Relaxed structures from a DFT study of interstitial C near the interface of SiO2 on 4H-SiC(11-20)

They can include metastable forms and reference structures, such as a clean host or a free molecule. Learned potentials proposed many of the starting structures, and made any amorphous part.

A periodic cell (C81H4O57Si106, charge -2), relaxed in HSE06:
248
Lattice="10.6618 0 0 0 10.0772 0 0.455 0.5969 26.1351" pbc="T T T"
C 8.142 2.1 0.521
Si 2.84 0.133 0.592
C 2.858 2.06 0.564
C 4.589 7.06 0.639
C 6.457 9.504 0.597
Si 8.158 0.192 0.715
Si 4.606 5.172 0.722
C 10.088 7.203 0.735
Si 6.383 7.604 0.662
C 1.118 9.497 0.733
Si 1.059 2.619 0.777
Si 6.367 2.71 0.771
C 0.971 4.514 0.782
C 6.372 4.58 0.821
Si 9.959 5.333 0.802
Si 1.213 7.653 0.895
Si 5.49 0.126 2.145
Si 9.058 2.71 2.146
C 3.718 9.597 2.129
Si 0.17 0.15 2.221
C 5.498 2.015 2.239
Si 3.733 2.648 2.171
C 3.721 4.533 2.227
C 7.312 7.087 2.208
Si 3.762 7.697 2.239
Si 9.086 7.753 2.238
C 9.059 9.64 2.213
C 0.154 2.035 2.255
C 9.063 4.601 2.271
Si 1.95 5.143 2.299
Si 7.285 5.206 2.318
C 2.024 7.014 2.367
Si 2.851 0.145 3.689
C 2.83 2.037 3.692
C 8.17 2.068 3.707
C 4.653 7.076 3.747
C 1.077 9.591 3.741
C 6.407 9.595 3.69
Si 8.174 0.174 3.754
Si 1.055 2.658 3.796
Si 6.384 2.657 3.779
C 1.052 4.542 3.817
C 6.383 4.548 3.804
Si 4.612 5.181 3.783
Si 9.948 5.195 3.816
C 9.958 7.095 3.775
Si 1.079 7.704 3.83
Si 6.417 7.714 3.759
C 3.728 9.589 5.171
Si 0.196 0.149 5.309
Si 5.503 0.139 5.259
C 0.163 2.04 5.313
C 5.498 2.038 5.291
Si 3.713 2.664 5.265
Si 9.06 2.675 5.288
C 3.714 4.544 5.291
C 9.05 4.563 5.326
Si 7.27 5.188 5.337
C 7.297 7.079 5.288
Si 3.738 7.708 5.298
Si 9.062 7.718 5.314
C 9.089 9.607 5.27
Si 1.947 5.181 5.352
C 1.953 7.081 5.35
C 2.807 2.037 6.733
Si 8.2 0.158 6.808
C 8.173 2.051 6.815
Si 6.386 2.666 6.84
C 4.636 6.997 6.783
Si 6.381 7.708 6.82
C 6.477 9.59 6.75
Si 2.848 10.214 6.784
Si 1.064 2.665 6.862
C 6.383 4.545 6.851
C 1.04 4.559 6.875
Si 4.586 5.118 6.869
Si 9.931 5.197 6.871
C 9.932 7.095 6.858
Si 1.059 7.718 6.885
C 1.055 9.595 6.863
C 3.965 9.36 7.942
C 5.538 2.027 8.346
Si 3.741 7.622 8.307
Si 5.531 10.201 8.293
C 0.147 2.074 8.423
Si 9.024 2.678 8.383
C 3.685 4.504 8.403
C 9.018 4.572 8.394
Si 1.943 5.174 8.421
Si 7.238 5.196 8.392
C 1.921 7.093 8.421
C 7.247 7.097 8.378
Si 9.021 7.738 8.386
C 9.035 9.625 8.385
Si 0.178 10.256 8.423
Si 3.632 2.249 8.455
C 3.409 0.371 8.752
C 8.107 2.066 9.931
Si 6.317 2.675 9.906
C 6.341 4.569 9.933
Si 4.548 5.175 9.913
Si 9.884 5.235 9.926
C 4.566 7.088 9.919
C 9.892 7.12 9.932
Si 1.014 7.739 9.95
Si 6.33 7.728 9.903
C 6.31 9.61 9.916
Si 8.091 10.247 9.913
Si 0.94 2.756 10.009
C 0.98 4.625 9.964
C 0.903 9.615 10.041
C 2.644 2.206 10.127
Si 2.585 0.324 10.237
C 7.241 7.111 11.449
Si 3.665 7.731 11.438
Si 5.364 10.273 11.432
C 5.391 2.088 11.476
Si 3.618 2.749 11.525
Si 8.948 2.704 11.478
C 3.675 4.612 11.508
C 8.995 4.595 11.465
Si 1.901 5.23 11.49
Si 7.216 5.216 11.461
C 1.895 7.118 11.488
Si 9.006 7.749 11.459
C 8.925 9.631 11.49
Si 10.683 10.27 11.528
C 10.698 2.097 11.564
C 3.611 9.609 11.598
C 4.615 7.069 12.927
Si 6.341 7.769 12.946
C 2.688 2.055 13.013
C 8.023 2.065 13.016
Si 6.273 2.699 13.031
C 6.339 4.586 13.032
Si 4.568 5.201 13.022
Si 9.914 5.247 12.968
C 9.918 7.13 13.01
Si 1.035 7.769 13.021
C 6.239 9.656 12.998
Si 8.012 10.244 13.002
Si 0.969 2.738 13.09
C 1.044 4.639 13.07
C 0.941 9.643 13.059
Si 2.715 10.251 13.098
Si 3.823 7.713 14.417
Si 3.529 2.627 14.502
Si 8.924 2.75 14.45
C 8.998 4.63 14.485
Si 7.251 5.326 14.49
C 7.226 7.184 14.496
Si 8.982 7.723 14.519
C 8.932 9.578 14.489
Si 10.639 10.235 14.539
C 5.315 2.067 14.581
C 10.665 2.058 14.616
C 3.694 4.534 14.616
Si 1.956 5.352 14.604
C 2.038 7.233 14.552
C 3.66 9.55 14.583
Si 5.396 10.245 14.591
H 8.43 9.937 15.392
H 2.892 2.154 15.75
O 0.923 5.087 15.838
O 4.731 7.285 15.754
O 6.169 9.489 15.844
O 5.483 2.74 15.865
O 6.41 5.059 15.873
Si 9.978 5.341 15.906
O 9.657 6.947 15.855
O 0.525 9.488 15.892
O 3.037 9.463 15.908
O 8.411 2.376 15.989
O 0.293 2.461 16.003
Si 4.973 4.32 15.983
Si 6.266 7.843 15.958
Si 1.74 8.42 15.979
Si 9.65 2.849 16.942
O 9.569 4.465 17.227
O 4.352 4.619 17.439
O 6.922 7.523 17.423
O 1.607 7.605 17.365
O 9.67 2.114 18.35
Si 7.154 8.14 18.903
Si 4.55 4.271 18.984
Si 1.711 7.793 18.951
O 8.595 8.894 18.983
O 3.293 8.023 19.221
O 5.843 9.064 19.165
O 4.039 2.789 19.285
O 6.11 4.338 19.374
O 0.625 8.926 19.367
O 3.674 10.419 19.613
O 1.384 6.479 19.85
Si 9.316 2.133 19.913
O 3.714 5.285 19.896
Si 4.386 9.02 19.852
Si 9.828 9.222 20.002
O 7.204 7.088 20.122
Si 3.318 1.743 20.246
O 7.767 2.471 20.161
O 1.735 2.029 20.259
O 9.687 0.677 20.453
Si 6.875 3.712 20.653
O 10.175 3.205 20.754
Si 2.452 5.707 20.798
Si 0.998 2.989 21.327
O 7.746 4.883 21.319
O 1.723 4.423 21.426
O 9.738 8.422 21.391
O 4.571 8.657 21.413
Si 7.183 6.369 21.567
O 3.762 1.761 21.792
O 5.818 3.257 21.758
O 3.023 6.613 22.013
O 5.662 6.374 22.125
Si 4.411 7.37 22.379
Si 5.031 2.204 22.672
O 8.114 7.022 22.708
O 1.045 2.3 22.795
Si 9.008 8.359 22.824
O 5.953 0.938 22.986
O 8.021 9.589 23.127
Si 7.237 0.67 23.937
O 8.123 2.027 23.937
O 4.425 7.868 23.901
O 4.549 2.892 24.029
O 10.152 8.268 23.964
O 10.079 3.762 24.053
Si 0.895 3.131 24.178
O 2.258 4.018 24.339
O 7.641 4.553 24.445
Si 8.688 3.296 24.774
Si 3.668 3.655 25.133
Si 3.991 8.331 25.38
Si 10.333 8.96 25.415
O 3.891 9.968 25.435
O 6.52 10.46 25.379
O 4.361 5.076 25.526
Si 7.81 5.773 25.53
O 7.491 7.391 25.463
O 0.992 9.937 25.527
O 9.18 10.096 25.516
O 0.8 2.442 25.635
H 6.062 2.891 25.723
O 9.419 5.623 25.695
O 2.504 7.726 25.701
H 1.952 5.514 26.051

A periodic cell (C81H4O57Si106, charge -2), relaxed in HSE06:
248
Lattice="10.6618 0 0 0 10.0772 0 0.455 0.5969 26.1351" pbc="T T T"
C 8.139 2.099 0.52
Si 2.838 0.133 0.591
C 2.855 2.06 0.564
C 4.586 7.059 0.638
C 6.455 9.503 0.596
Si 8.155 0.191 0.714
Si 4.603 5.172 0.722
C 10.085 7.203 0.735
Si 6.38 7.603 0.661
C 1.115 9.496 0.732
Si 1.056 2.619 0.776
Si 6.364 2.709 0.77
C 0.968 4.513 0.782
C 6.369 4.579 0.82
Si 9.956 5.332 0.801
Si 1.21 7.652 0.894
Si 5.487 0.125 2.144
Si 9.055 2.709 2.145
C 3.716 9.596 2.128
Si 0.167 0.15 2.22
C 5.495 2.014 2.238
Si 3.73 2.647 2.171
C 3.718 4.532 2.227
C 7.309 7.087 2.207
Si 3.759 7.696 2.239
Si 9.083 7.752 2.238
C 9.056 9.639 2.212
C 0.151 2.035 2.254
C 9.06 4.601 2.27
Si 1.947 5.142 2.299
Si 7.282 5.205 2.317
C 2.022 7.014 2.366
Si 2.848 0.145 3.689
C 2.827 2.036 3.692
C 8.167 2.068 3.706
C 4.65 7.075 3.747
C 1.074 9.591 3.74
C 6.404 9.595 3.689
Si 8.172 0.173 3.753
Si 1.052 2.657 3.795
Si 6.381 2.656 3.778
C 1.049 4.542 3.816
C 6.38 4.548 3.804
Si 4.609 5.181 3.783
Si 9.946 5.195 3.815
C 9.955 7.095 3.774
Si 1.077 7.704 3.83
Si 6.414 7.713 3.758
C 3.725 9.588 5.17
Si 0.193 0.148 5.308
Si 5.5 0.139 5.258
C 0.16 2.039 5.313
C 5.495 2.038 5.29
Si 3.71 2.664 5.264
Si 9.057 2.674 5.287
C 3.711 4.543 5.29
C 9.047 4.563 5.326
Si 7.267 5.188 5.336
C 1.95 7.08 5.349
C 7.294 7.079 5.287
Si 3.736 7.707 5.297
Si 9.059 7.718 5.314
C 9.086 9.606 5.269
Si 1.944 5.181 5.351
C 2.804 2.036 6.732
C 6.474 9.59 6.75
Si 8.197 0.157 6.807
C 8.17 2.05 6.814
Si 6.384 2.665 6.84
C 4.633 6.996 6.782
Si 6.379 7.708 6.82
Si 2.845 10.212 6.782
Si 1.061 2.665 6.861
C 6.38 4.545 6.85
C 1.037 4.558 6.874
Si 4.583 5.118 6.868
Si 9.929 5.196 6.87
C 9.929 7.094 6.858
Si 1.056 7.717 6.884
C 1.052 9.594 6.863
C 3.961 9.36 7.941
C 5.535 2.027 8.345
Si 3.738 7.622 8.306
Si 5.527 10.201 8.293
C 10.806 2.073 8.422
Si 9.021 2.678 8.383
C 3.682 4.503 8.402
C 9.015 4.572 8.393
Si 1.94 5.173 8.42
Si 7.235 5.196 8.391
C 1.918 7.092 8.421
C 7.244 7.096 8.377
Si 9.018 7.737 8.385
C 9.032 9.624 8.384
Si 0.175 10.256 8.422
Si 3.63 2.249 8.454
C 3.409 0.371 8.753
C 8.104 2.065 9.93
Si 6.314 2.675 9.905
C 6.338 4.569 9.932
Si 4.545 5.174 9.912
Si 9.881 5.234 9.925
C 4.562 7.088 9.918
C 9.889 7.119 9.931
Si 1.011 7.738 9.949
Si 6.327 7.728 9.902
C 6.307 9.61 9.915
Si 8.088 10.246 9.913
Si 0.937 2.755 10.008
C 0.977 4.624 9.963
C 0.9 9.615 10.04
C 2.641 2.205 10.126
Si 2.582 0.323 10.236
C 7.238 7.11 11.448
Si 3.662 7.731 11.438
Si 5.361 10.272 11.431
C 5.388 2.087 11.476
Si 3.615 2.749 11.524
Si 8.945 2.704 11.477
C 3.672 4.612 11.507
C 8.992 4.595 11.464
Si 1.898 5.23 11.489
Si 7.213 5.215 11.46
C 1.892 7.117 11.487
Si 9.003 7.748 11.458
C 8.922 9.63 11.489
Si 10.68 10.27 11.527
C 10.695 2.096 11.563
C 3.608 9.608 11.598
C 4.612 7.068 12.926
Si 6.338 7.768 12.945
C 2.686 2.055 13.012
C 8.02 2.064 13.015
Si 6.27 2.699 13.03
C 6.336 4.586 13.031
Si 4.565 5.2 13.021
Si 9.911 5.247 12.967
C 9.915 7.129 13.009
Si 1.032 7.768 13.02
C 6.236 9.655 12.997
Si 8.009 10.243 13
Si 0.966 2.737 13.089
C 1.042 4.638 13.069
C 0.938 9.642 13.059
Si 2.712 10.25 13.098
Si 8.921 2.749 14.449
Si 3.82 7.713 14.416
Si 3.526 2.626 14.501
C 8.995 4.63 14.484
Si 7.248 5.325 14.489
C 7.223 7.184 14.495
Si 8.979 7.722 14.518
C 8.929 9.577 14.488
Si 10.636 10.234 14.538
C 5.312 2.067 14.58
C 10.662 2.057 14.615
C 3.691 4.533 14.616
Si 1.953 5.351 14.604
C 2.035 7.232 14.551
C 3.656 9.55 14.583
Si 5.393 10.244 14.59
H 8.427 9.937 15.391
H 2.889 2.154 15.749
O 0.92 5.086 15.837
O 4.728 7.284 15.753
O 6.166 9.488 15.843
O 5.48 2.739 15.864
O 6.407 5.058 15.872
Si 9.975 5.34 15.905
O 9.654 6.946 15.854
O 0.522 9.487 15.891
O 3.035 9.462 15.908
O 8.408 2.375 15.988
O 0.29 2.461 16.001
Si 4.97 4.319 15.982
Si 6.263 7.843 15.957
Si 1.737 8.419 15.978
Si 9.647 2.848 16.941
O 9.566 4.464 17.226
O 4.349 4.618 17.438
O 6.918 7.522 17.422
O 1.603 7.604 17.364
O 9.668 2.113 18.349
Si 7.151 8.139 18.902
Si 4.547 4.271 18.983
Si 1.709 7.792 18.95
O 8.593 8.892 18.983
O 3.291 8.023 19.219
O 5.841 9.064 19.164
O 4.035 2.788 19.284
O 6.107 4.337 19.373
O 0.622 8.925 19.366
O 3.671 10.419 19.614
O 1.382 6.479 19.849
Si 9.313 2.132 19.912
O 3.711 5.286 19.895
Si 4.383 9.019 19.851
Si 9.825 9.221 20.001
O 7.2 7.088 20.122
Si 3.315 1.742 20.246
O 7.764 2.47 20.16
O 1.732 2.028 20.259
O 9.684 0.676 20.452
Si 6.873 3.711 20.651
O 10.172 3.204 20.753
Si 2.45 5.706 20.797
Si 0.995 2.988 21.326
O 7.744 4.883 21.317
O 1.721 4.422 21.425
O 9.735 8.421 21.39
O 4.569 8.655 21.412
Si 7.18 6.368 21.567
O 3.759 1.762 21.792
O 5.816 3.257 21.757
O 3.021 6.612 22.013
O 5.659 6.373 22.125
Si 4.409 7.369 22.378
Si 5.028 2.204 22.672
O 8.112 7.021 22.707
O 1.042 2.299 22.794
Si 9.005 8.359 22.823
O 5.95 0.938 22.986
O 8.018 9.589 23.126
Si 7.234 0.669 23.936
O 8.121 2.026 23.936
O 4.422 7.868 23.9
O 4.548 2.893 24.029
O 10.149 8.267 23.964
O 10.076 3.761 24.052
Si 0.892 3.13 24.177
O 2.256 4.017 24.338
O 7.638 4.552 24.444
Si 8.685 3.296 24.773
Si 3.665 3.655 25.132
Si 3.988 8.331 25.379
Si 10.33 8.959 25.414
O 3.888 9.967 25.434
O 6.517 10.459 25.379
O 4.357 5.077 25.526
Si 7.807 5.772 25.529
O 7.488 7.39 25.463
O 0.99 9.936 25.526
O 9.177 10.096 25.515
O 0.797 2.442 25.634
H 6.059 2.886 25.724
O 9.416 5.622 25.694
O 2.502 7.725 25.7
H 1.949 5.513 26.05

A periodic cell (C81H4O57Si106, net moment 2 μB), relaxed in HSE06:
248
Lattice="10.6618 0 0 0 10.0772 0 0.455 0.5969 26.1351" pbc="T T T"
C 8.121 2.133 0.524
Si 2.818 0.171 0.583
C 2.84 2.097 0.568
C 6.437 9.539 0.599
Si 8.136 0.229 0.709
Si 4.587 5.209 0.716
C 4.567 7.096 0.651
C 10.066 7.24 0.741
Si 6.36 7.64 0.661
C 1.097 9.533 0.732
Si 1.039 2.656 0.762
Si 6.349 2.747 0.764
C 0.95 4.551 0.78
C 6.352 4.616 0.82
Si 9.938 5.371 0.791
Si 1.191 7.69 0.89
Si 5.471 0.168 2.136
Si 9.035 2.747 2.131
C 3.698 9.635 2.135
Si 0.144 0.189 2.206
C 5.477 2.056 2.246
Si 3.714 2.691 2.162
C 3.701 4.575 2.233
C 7.286 7.127 2.22
Si 3.737 7.734 2.239
Si 9.062 7.79 2.231
C 9.035 9.676 2.217
C 0.134 2.073 2.25
C 9.041 4.638 2.269
Si 1.927 5.181 2.287
Si 7.265 5.244 2.308
C 2.001 7.051 2.372
Si 2.824 0.187 3.664
Si 8.153 0.214 3.742
C 2.81 2.082 3.705
C 8.146 2.107 3.709
C 1.054 9.627 3.738
C 6.383 9.639 3.697
Si 1.028 2.697 3.779
Si 6.364 2.702 3.77
C 1.03 4.579 3.815
C 6.361 4.593 3.807
Si 4.594 5.231 3.771
Si 9.924 5.231 3.804
C 4.627 7.126 3.773
C 9.93 7.131 3.78
Si 1.051 7.738 3.819
Si 6.394 7.756 3.759
Si 5.493 0.191 5.248
Si 3.698 2.735 5.249
C 3.711 9.634 5.169
Si 0.161 0.177 5.286
C 0.137 2.066 5.302
C 5.475 2.087 5.306
Si 9.032 2.711 5.275
C 3.702 4.613 5.301
C 9.025 4.6 5.324
Si 1.919 5.219 5.338
Si 7.252 5.235 5.326
C 1.929 7.115 5.349
C 7.258 7.127 5.307
Si 3.703 7.748 5.309
Si 9.036 7.748 5.312
C 9.06 9.636 5.27
Si 2.785 0.296 6.608
Si 8.195 0.183 6.804
C 8.154 2.08 6.819
C 2.771 2.155 6.753
Si 1.001 2.712 6.836
Si 6.384 2.731 6.831
C 1.063 9.628 6.85
C 6.451 9.631 6.762
C 1.005 4.579 6.858
C 6.365 4.609 6.854
Si 4.58 5.206 6.859
Si 9.906 5.226 6.862
C 4.569 7.125 6.877
C 9.916 7.124 6.854
Si 1.044 7.725 6.879
Si 6.364 7.746 6.85
C 3.951 10.038 7.909
Si 5.662 0.289 8.284
C 5.539 2.147 8.382
C 10.799 2.065 8.397
Si 3.693 2.616 8.355
Si 9.022 2.688 8.382
C 3.683 4.537 8.401
C 9.019 4.578 8.392
Si 1.882 5.141 8.414
Si 7.245 5.213 8.402
C 1.847 7.006 8.42
C 7.246 7.108 8.386
Si 9.022 7.731 8.393
C 9.027 9.622 8.377
Si 0.148 10.251 8.403
Si 3.638 7.496 8.48
C 3.414 9.225 8.87
C 2.781 1.997 9.914
C 8.131 2.053 9.927
Si 6.37 2.699 9.95
C 6.374 4.567 9.949
Si 9.901 5.191 9.934
C 9.892 7.085 9.937
Si 6.342 7.712 9.916
C 6.314 9.616 9.894
Si 8.118 10.236 9.926
Si 1.005 2.658 9.963
C 1.012 4.537 9.964
Si 4.588 5.131 9.963
C 4.601 6.994 9.977
Si 0.996 7.699 9.956
C 0.908 9.597 10.005
Si 2.657 10.196 10.159
C 5.437 2.054 11.477
C 10.756 2.058 11.53
Si 3.654 2.643 11.451
Si 8.992 2.678 11.476
C 3.677 4.518 11.486
C 9.019 4.566 11.468
Si 1.916 5.182 11.491
Si 7.244 5.203 11.48
C 1.91 7.08 11.479
C 7.255 7.099 11.455
Si 3.69 7.678 11.476
Si 9.022 7.719 11.475
C 8.952 9.604 11.483
Si 5.412 10.241 11.463
Si 10.712 10.239 11.526
C 3.655 9.574 11.603
C 2.714 2.008 12.938
C 4.628 7.008 12.942
C 8.065 2.03 13.004
Si 6.313 2.669 13.043
C 6.363 4.553 13.027
Si 4.58 5.133 13.026
Si 9.935 5.215 12.979
C 9.934 7.097 13.013
Si 1.052 7.725 13.033
Si 6.358 7.724 12.969
C 0.963 9.6 13.043
C 6.27 9.615 13.002
Si 8.044 10.21 13.011
Si 0.998 2.704 13.08
C 1.065 4.602 13.063
Si 2.733 10.211 13.095
Si 3.839 7.665 14.437
Si 3.552 2.579 14.453
Si 8.957 2.716 14.45
C 9.019 4.595 14.484
Si 7.269 5.285 14.503
C 7.243 7.144 14.509
Si 9 7.684 14.535
C 8.958 9.541 14.489
Si 10.665 10.199 14.537
C 5.34 2.026 14.573
C 10.7 2.021 14.606
C 3.705 4.478 14.604
Si 1.974 5.309 14.61
C 2.054 7.19 14.556
C 3.678 9.509 14.577
Si 5.416 10.205 14.6
H 8.46 9.909 15.393
H 2.865 2.06 15.652
O 0.941 5.039 15.833
O 4.75 7.242 15.761
O 6.189 9.449 15.84
O 5.459 2.678 15.869
O 6.418 4.991 15.864
Si 9.998 5.301 15.918
O 9.683 6.907 15.855
O 3.06 9.418 15.897
O 0.552 9.454 15.88
O 8.436 2.329 15.973
O 0.315 2.424 15.99
Si 4.975 4.266 15.995
Si 6.283 7.804 15.983
Si 1.757 8.379 15.995
Si 9.668 2.8 16.945
O 9.582 4.417 17.221
O 4.345 4.589 17.431
O 6.939 7.481 17.434
O 1.607 7.573 17.375
O 9.68 2.066 18.346
Si 7.154 8.119 18.919
Si 4.539 4.281 18.994
Si 1.698 7.792 18.968
O 8.588 8.881 18.982
O 5.835 9.034 19.145
O 3.274 8.048 19.221
O 3.997 2.816 19.308
O 6.102 4.34 19.369
O 0.606 8.924 19.357
O 3.718 10.438 19.622
Si 9.31 2.122 19.913
O 3.718 5.33 19.878
O 1.374 6.484 19.87
Si 4.388 9.019 19.854
Si 9.814 9.217 20.006
O 7.764 2.477 20.14
O 7.2 7.083 20.148
Si 3.306 1.742 20.26
O 1.716 1.985 20.268
O 9.665 0.669 20.468
Si 6.871 3.712 20.646
O 10.173 3.204 20.736
Si 2.454 5.707 20.801
Si 0.992 2.979 21.315
O 7.738 4.875 21.333
O 1.746 4.399 21.405
O 9.722 8.415 21.395
O 4.576 8.644 21.412
Si 7.178 6.36 21.591
O 5.811 3.25 21.748
O 3.733 1.776 21.813
O 3.021 6.602 22.029
O 5.66 6.368 22.159
Si 4.407 7.366 22.384
Si 5.013 2.217 22.672
O 8.107 7.019 22.735
O 1.019 2.312 22.798
Si 8.992 8.364 22.825
O 5.925 0.946 22.997
O 8.006 9.595 23.143
Si 7.215 0.682 23.931
O 8.099 2.043 23.945
O 4.412 7.885 23.908
O 4.546 2.922 24.034
O 10.138 8.286 23.971
O 10.058 3.791 24.058
Si 0.873 3.152 24.168
O 2.236 4.04 24.345
O 7.613 4.576 24.451
Si 8.665 3.321 24.759
Si 3.653 3.688 25.118
Si 3.972 8.361 25.372
Si 10.316 8.99 25.406
O 3.875 9.998 25.444
O 6.499 10.489 25.387
O 4.336 5.11 25.534
Si 7.789 5.807 25.518
O 7.469 7.427 25.474
O 0.979 9.963 25.529
O 9.166 10.127 25.526
O 0.778 2.469 25.636
H 6.035 2.91 25.731
O 9.396 5.661 25.692
O 2.488 7.755 25.711
H 1.929 5.548 26.045

A periodic cell (C81H4O57Si106, charge +1, net moment 1 μB), relaxed in HSE06:
248
Lattice="10.6618 0 0 0 10.0772 0 0.455 0.5969 26.1351" pbc="T T T"
C 8.121 2.135 0.525
Si 2.818 0.176 0.593
C 2.842 2.099 0.574
C 6.437 9.541 0.599
Si 8.138 0.232 0.705
Si 4.589 5.212 0.715
C 4.569 7.099 0.658
C 10.069 7.242 0.743
Si 6.361 7.643 0.659
C 1.099 9.535 0.738
Si 1.041 2.658 0.758
Si 6.349 2.749 0.76
C 0.952 4.554 0.781
C 6.353 4.618 0.82
Si 9.94 5.375 0.786
Si 1.193 7.692 0.889
Si 5.473 0.171 2.134
Si 9.036 2.75 2.125
Si 0.145 0.194 2.205
C 5.477 2.058 2.247
Si 3.716 2.694 2.161
C 3.702 4.578 2.238
C 7.288 7.129 2.221
Si 3.738 7.736 2.241
Si 9.065 7.792 2.227
C 3.699 9.638 2.158
C 9.036 9.679 2.22
C 0.135 2.077 2.253
C 9.043 4.641 2.269
Si 1.929 5.185 2.284
Si 7.267 5.246 2.303
C 2.003 7.055 2.376
Si 2.824 0.193 3.68
Si 8.153 0.218 3.738
C 2.81 2.086 3.715
C 8.147 2.11 3.711
C 1.057 9.633 3.747
C 6.383 9.639 3.701
Si 1.026 2.703 3.776
Si 6.366 2.705 3.763
C 1.032 4.584 3.817
C 6.362 4.595 3.808
Si 4.596 5.235 3.768
Si 9.925 5.234 3.8
C 4.628 7.132 3.783
C 9.934 7.134 3.781
Si 1.053 7.741 3.816
Si 6.399 7.755 3.756
Si 5.499 0.195 5.242
Si 3.7 2.742 5.244
C 3.712 9.642 5.221
Si 0.155 0.187 5.28
C 0.135 2.076 5.307
C 5.472 2.086 5.303
Si 9.028 2.715 5.272
C 3.703 4.618 5.305
C 9.029 4.601 5.327
Si 1.92 5.227 5.334
Si 7.256 5.228 5.322
C 7.267 7.12 5.306
Si 3.705 7.747 5.314
Si 9.043 7.748 5.308
C 9.062 9.637 5.27
C 1.934 7.122 5.353
Si 2.745 0.338 6.614
Si 8.202 0.184 6.797
C 8.146 2.078 6.821
C 2.768 2.173 6.767
Si 0.99 2.729 6.84
Si 6.375 2.717 6.825
Si 6.384 7.731 6.842
C 6.46 9.619 6.751
C 1.011 4.597 6.864
C 6.366 4.596 6.858
Si 4.59 5.201 6.852
Si 9.906 5.231 6.861
C 4.587 7.121 6.878
C 9.925 7.129 6.858
Si 1.048 7.738 6.873
C 1.055 9.643 6.856
C 3.948 9.982 7.921
Si 5.708 0.244 8.275
C 5.5 2.099 8.376
C 10.79 2.073 8.397
Si 3.678 2.649 8.359
Si 9.013 2.691 8.381
C 3.688 4.555 8.404
C 9.02 4.579 8.392
Si 1.888 5.161 8.415
Si 7.248 5.205 8.401
C 1.88 7.053 8.424
C 7.253 7.101 8.385
Si 9.028 7.73 8.393
C 9.021 9.621 8.375
Si 10.789 10.262 8.4
Si 3.694 7.45 8.486
C 3.419 9.232 8.852
C 2.766 2.01 9.905
C 8.122 2.048 9.923
Si 6.358 2.68 9.95
C 6.373 4.551 9.942
Si 9.898 5.193 9.935
C 9.896 7.086 9.935
Si 6.367 7.698 9.924
C 6.323 9.601 9.891
Si 8.125 10.233 9.926
Si 0.989 2.674 9.962
C 1.013 4.553 9.959
Si 4.596 5.124 9.973
C 4.621 6.991 9.99
Si 0.995 7.701 9.965
C 0.89 9.599 9.996
Si 2.602 10.23 10.154
C 5.43 2.048 11.474
C 10.75 2.062 11.526
Si 3.65 2.645 11.453
Si 8.984 2.677 11.477
C 3.676 4.518 11.485
C 9.02 4.563 11.466
Si 1.913 5.183 11.496
Si 7.245 5.191 11.482
C 1.911 7.081 11.479
C 7.262 7.088 11.457
Si 3.689 7.669 11.48
Si 9.027 7.714 11.481
C 3.652 9.571 11.542
C 8.95 9.6 11.482
Si 5.415 10.239 11.455
Si 10.702 10.243 11.531
C 2.711 2.006 12.927
C 4.628 7.006 12.939
C 8.061 2.028 13.002
Si 6.31 2.667 13.047
C 6.36 4.549 13.025
Si 4.579 5.129 13.032
Si 9.933 5.212 12.984
C 9.935 7.094 13.014
Si 1.051 7.722 13.039
Si 6.359 7.718 12.972
C 0.963 9.6 13.035
C 6.264 9.61 12.991
Si 8.039 10.208 13.011
Si 0.994 2.704 13.082
C 1.063 4.601 13.062
Si 2.731 10.21 13.069
Si 3.838 7.66 14.438
Si 3.548 2.575 14.452
Si 8.954 2.714 14.454
C 9.017 4.593 14.484
Si 7.267 5.281 14.506
C 7.241 7.141 14.509
Si 8.998 7.681 14.54
C 3.681 9.503 14.546
C 8.954 9.539 14.484
Si 10.662 10.199 14.538
C 5.335 2.022 14.57
C 10.699 2.02 14.605
C 3.702 4.474 14.604
Si 1.973 5.306 14.616
C 2.054 7.187 14.554
Si 5.414 10.203 14.595
H 8.461 9.909 15.39
H 2.852 2.05 15.641
O 0.937 5.036 15.833
O 4.747 7.245 15.76
O 6.187 9.447 15.83
O 5.45 2.67 15.866
O 6.413 4.983 15.861
Si 9.995 5.296 15.924
O 9.681 6.903 15.854
O 0.54 9.445 15.875
O 3.043 9.435 15.855
O 8.435 2.322 15.972
O 0.312 2.422 15.985
Si 4.971 4.259 16.004
Si 6.282 7.803 15.99
Si 1.754 8.38 15.995
Si 9.667 2.792 16.951
O 9.577 4.41 17.221
O 4.34 4.588 17.432
O 6.941 7.48 17.433
O 1.619 7.58 17.373
O 9.686 2.056 18.346
Si 7.155 8.118 18.925
Si 4.534 4.288 19.002
Si 1.699 7.799 18.972
O 8.589 8.878 18.979
O 5.836 9.032 19.138
O 3.273 8.062 19.221
O 3.983 2.828 19.314
O 0.602 8.93 19.349
O 6.098 4.344 19.368
O 3.735 10.448 19.628
Si 9.31 2.119 19.915
O 3.718 5.346 19.878
O 1.374 6.492 19.872
Si 4.392 9.024 19.858
Si 9.813 9.217 20.006
O 7.763 2.482 20.126
O 7.198 7.084 20.153
Si 3.303 1.746 20.266
O 1.712 1.979 20.272
O 9.656 0.666 20.473
Si 6.872 3.713 20.643
O 10.171 3.203 20.736
Si 2.453 5.712 20.805
Si 0.992 2.979 21.313
O 7.739 4.875 21.334
O 1.748 4.399 21.401
O 9.722 8.412 21.393
O 4.583 8.643 21.413
Si 7.179 6.358 21.595
O 5.816 3.246 21.747
O 3.727 1.786 21.82
O 3.021 6.604 22.035
O 5.662 6.366 22.168
Si 4.409 7.366 22.385
Si 5.014 2.219 22.67
O 8.11 7.015 22.741
O 1.017 2.315 22.799
Si 8.994 8.361 22.823
O 5.921 0.944 23
O 8.008 9.591 23.147
Si 7.213 0.68 23.927
O 8.101 2.039 23.946
O 4.415 7.89 23.911
O 4.554 2.924 24.038
O 10.142 8.287 23.971
O 10.059 3.795 24.065
Si 0.873 3.152 24.167
O 2.236 4.04 24.352
O 7.611 4.574 24.453
Si 8.665 3.32 24.752
Si 3.656 3.689 25.115
Si 3.975 8.363 25.373
Si 10.321 8.992 25.402
O 6.502 10.49 25.389
O 4.334 5.111 25.54
Si 7.789 5.81 25.511
O 7.468 7.429 25.476
O 0.987 9.964 25.535
O 3.884 10 25.464
O 9.174 10.129 25.53
O 0.779 2.469 25.638
H 6.03 2.906 25.734
O 9.395 5.666 25.693
O 2.492 7.756 25.716
H 1.931 5.55 26.045
